Relaxed surfaces of SrNi4Sn2 (I4/mcm)

Miller indices refer to the conventional cell with roughly a = 7.8 Å, c = 7.7 Å. A slab's termination, or an adsorbate's site, needn't be the most stable one. Unless it was free, the lattice is the bulk crystal's, which may come from another functional.

A (100) slab (24 Ni, 12 Sn and 6 Sr atoms), relaxed in PBEsol:
42
Lattice="7.6978 0 0 0 7.773 0 0 0 27.0595" pbc="T T F"
Sr 5.773 0 7.831
Sn 3.831 2.74 8.897
Sn 0.018 5.033 8.897
Ni 1.268 2.832 8.991
Ni 6.39 2.807 8.976
Ni 2.581 4.941 8.991
Ni 5.156 4.966 8.976
Sn 0.019 1.159 10.358
Sn 3.83 6.614 10.358
Ni 2.591 1.106 10.47
Ni 5.114 1.107 10.485
Ni 1.258 6.667 10.47
Ni 6.433 6.666 10.485
Sr 1.924 3.886 11.622
Sr 5.773 3.886 11.639
Ni 1.247 1.059 12.647
Ni 2.602 6.714 12.647
Ni 6.444 1.064 12.653
Ni 5.103 6.709 12.653
Sn 3.839 1.244 12.799
Sn 0.01 6.529 12.799
Sn 0.01 2.643 14.26
Sn 3.839 5.13 14.26
Ni 2.602 2.827 14.412
Ni 5.103 2.822 14.406
Ni 1.247 4.946 14.412
Ni 6.444 4.951 14.406
Sr 1.924 0 15.438
Sr 5.773 0 15.42
Ni 1.258 2.78 16.59
Ni 6.433 2.78 16.574
Ni 2.591 4.993 16.59
Ni 5.114 4.993 16.574
Sn 3.83 2.728 16.702
Sn 0.019 5.045 16.702
Ni 2.581 1.055 18.069
Ni 5.156 1.079 18.083
Ni 1.268 6.718 18.069
Ni 6.39 6.694 18.083
Sn 0.018 1.146 18.163
Sn 3.831 6.627 18.163
Sr 5.773 3.886 19.228

A (100) slab (24 Ni, 12 Sn and 6 Sr atoms), relaxed in PBEsol with the first 14 atoms held:
42
Lattice="7.6978 0 0 0 7.773 0 0 0 26.0032" pbc="T T F"
Sr 1.924 3.886 11.586
Sr 5.773 3.886 11.586
Ni 1.25 1.056 12.643
Ni 6.448 1.056 12.643
Ni 2.599 6.717 12.643
Ni 5.099 6.717 12.643
Sn 3.849 1.244 12.83
Sn 0 6.529 12.83
Sn 0 2.643 14.229
Sn 3.849 5.13 14.229
Ni 2.599 2.83 14.417
Ni 5.099 2.83 14.417
Ni 1.25 4.943 14.417
Ni 6.448 4.943 14.417
Sr 1.924 0 7.811
Sr 5.773 0 7.811
Sn 3.849 2.712 8.779
Sn 0 5.061 8.779
Ni 1.279 2.813 8.916
Ni 6.419 2.813 8.916
Ni 2.57 4.96 8.916
Ni 5.128 4.96 8.916
Sn 0 1.185 10.366
Sn 3.849 6.588 10.366
Ni 2.599 1.108 10.496
Ni 5.098 1.108 10.496
Ni 1.249 6.665 10.496
Ni 6.448 6.665 10.496
Sr 1.924 0 15.415
Sr 5.773 0 15.415
Ni 1.274 2.781 16.55
Ni 6.424 2.781 16.55
Ni 2.575 4.992 16.55
Ni 5.123 4.992 16.55
Sn 3.849 2.785 16.767
Sn 0 4.988 16.767
Ni 2.566 1.039 18.002
Ni 5.132 1.039 18.002
Ni 1.283 6.734 18.002
Ni 6.415 6.734 18.002
Sn 0 1.173 18.092
Sn 3.849 6.6 18.092

A (110) slab (16 Ni, 8 Sn and 4 Sr atoms), relaxed in PBEsol:
28
Lattice="6.71 0 0 -2.2944 6.3055 0 0 0 26.3927" pbc="T T F"
Sr 1.104 1.576 7.844
Sn -0.043 4.729 8.768
Ni 3.718 0.587 9.123
Ni 5.199 2.566 9.123
Sn 5.905 0.528 10.437
Sn 3.012 2.625 10.437
Ni 1.723 0.325 10.475
Ni 0.484 2.828 10.475
Ni 4.704 4.566 10.463
Ni 1.919 4.893 10.463
Ni 3.742 0.55 11.943
Ni 5.176 2.602 11.943
Sn -0.043 4.729 12.2
Sr 1.104 1.576 13.199
Sr 3.312 4.729 13.193
Sn 4.459 1.576 14.192
Ni -0.76 3.703 14.45
Ni 0.673 5.755 14.45
Ni 2.497 1.413 15.929
Ni -0.289 1.74 15.929
Ni 3.931 3.478 15.918
Ni 2.692 5.98 15.918
Sn 1.403 3.681 15.955
Sn -1.49 5.777 15.955
Ni -0.784 3.739 17.27
Ni 0.697 5.719 17.27
Sn 4.459 1.576 17.624
Sr 3.312 4.729 18.549

A (310) slab (40 Ni, 20 Sn and 10 Sr atoms), relaxed in PBEsol:
70
Lattice="7.6978 0 0 -3.8489 12.2902 0 0 0 26.354" pbc="T T F"
Sn 0 7.544 7.711
Ni 2.545 7.479 7.889
Ni 5.153 7.479 7.889
Sn 0 11.798 8.047
Sr 1.921 2.459 8.271
Sr 5.777 2.459 8.271
Sn 3.849 5.352 8.411
Sn 3.849 9.532 8.422
Ni -1.275 5.463 8.506
Ni 1.275 5.463 8.506
Ni -2.572 11.705 8.481
Ni 2.572 11.705 8.481
Ni -1.264 9.588 8.622
Ni 1.264 9.588 8.622
Ni 2.61 0.316 10.296
Ni 5.088 0.316 10.296
Sn 0 0.518 10.392
Sn 0 4.455 10.408
Ni 2.61 4.442 10.529
Ni 5.088 4.442 10.529
Sr -1.945 7.383 10.69
Sr 1.945 7.383 10.69
Ni -2.583 10.467 10.66
Ni 2.583 10.467 10.66
Sn 0 10.321 10.851
Sn 3.849 2.288 11.287
Ni 1.285 2.478 11.428
Ni 6.413 2.478 11.428
Ni -1.261 4.949 12.63
Ni 1.261 4.949 12.63
Sn 3.849 9.433 12.667
Sn 3.849 5.265 12.755
Ni -1.238 9.289 12.861
Ni 1.238 9.289 12.861
Sr 1.98 0 13.177
Sr 5.718 0 13.177
Ni 2.611 3.001 13.493
Ni 5.087 3.001 13.493
Sn 0 7.025 13.599
Sn 0 2.857 13.687
Ni 2.588 7.341 13.724
Ni 5.11 7.341 13.724
Ni -2.564 9.812 14.926
Ni 2.564 9.812 14.926
Sn 0 10.003 15.067
Sn 3.849 1.969 15.503
Ni 1.266 1.823 15.694
Ni 6.432 1.823 15.694
Sr 1.904 4.907 15.664
Sr 5.794 4.907 15.664
Ni -1.239 7.848 15.825
Ni 1.239 7.848 15.825
Sn 3.849 7.835 15.946
Sn 3.849 11.772 15.962
Ni -1.239 11.974 16.058
Ni 1.239 11.974 16.058
Ni 2.585 2.702 17.732
Ni 5.113 2.702 17.732
Ni 2.574 6.827 17.848
Ni 5.124 6.827 17.848
Ni 1.277 0.585 17.873
Ni 6.421 0.585 17.873
Sn 0 2.758 17.932
Sn 0 6.938 17.943
Sr -1.928 9.831 18.083
Sr 1.928 9.831 18.083
Sn 3.849 0.493 18.307
Ni -1.304 4.811 18.465
Ni 1.304 4.811 18.465
Sn 3.849 4.746 18.643

A (101) slab (16 Ni, 8 Sn and 4 Sr atoms), relaxed in PBEsol:
28
Lattice="6.71 0 0 -2.2078 6.3364 0 0 0 26.0494" pbc="T T F"
Ni 5.418 0.383 8.048
Sn 3.139 1.335 8.415
Sr 1.065 4.194 8.514
Ni 0.704 1.198 8.84
Ni 5.271 2.484 9.285
Sn 4.492 4.944 9.335
Ni 4.619 0.124 10.226
Ni -0.188 6.299 10.417
Sn -0.034 1.583 11.219
Ni -0.723 4.055 11.312
Sr 3.281 2.494 11.619
Ni 3.98 5.467 11.867
Sn 1.412 5.281 12.207
Ni 1.481 0.261 12.842
Ni 0.64 3 13.207
Sn -1.499 4.316 13.842
Ni 2.643 4.13 14.182
Sr 5.55 0.767 14.43
Ni 0.636 5.542 14.738
Sn 2.155 1.678 14.83
Ni 0.101 3.298 15.632
Ni 4.212 3.137 15.824
Sn 2.131 4.653 16.714
Ni 3.56 0.776 16.764
Ni 1.417 2.062 17.209
Sr -1.151 5.403 17.536
Sn 5.692 1.926 17.635
Ni 3.413 2.878 18.001
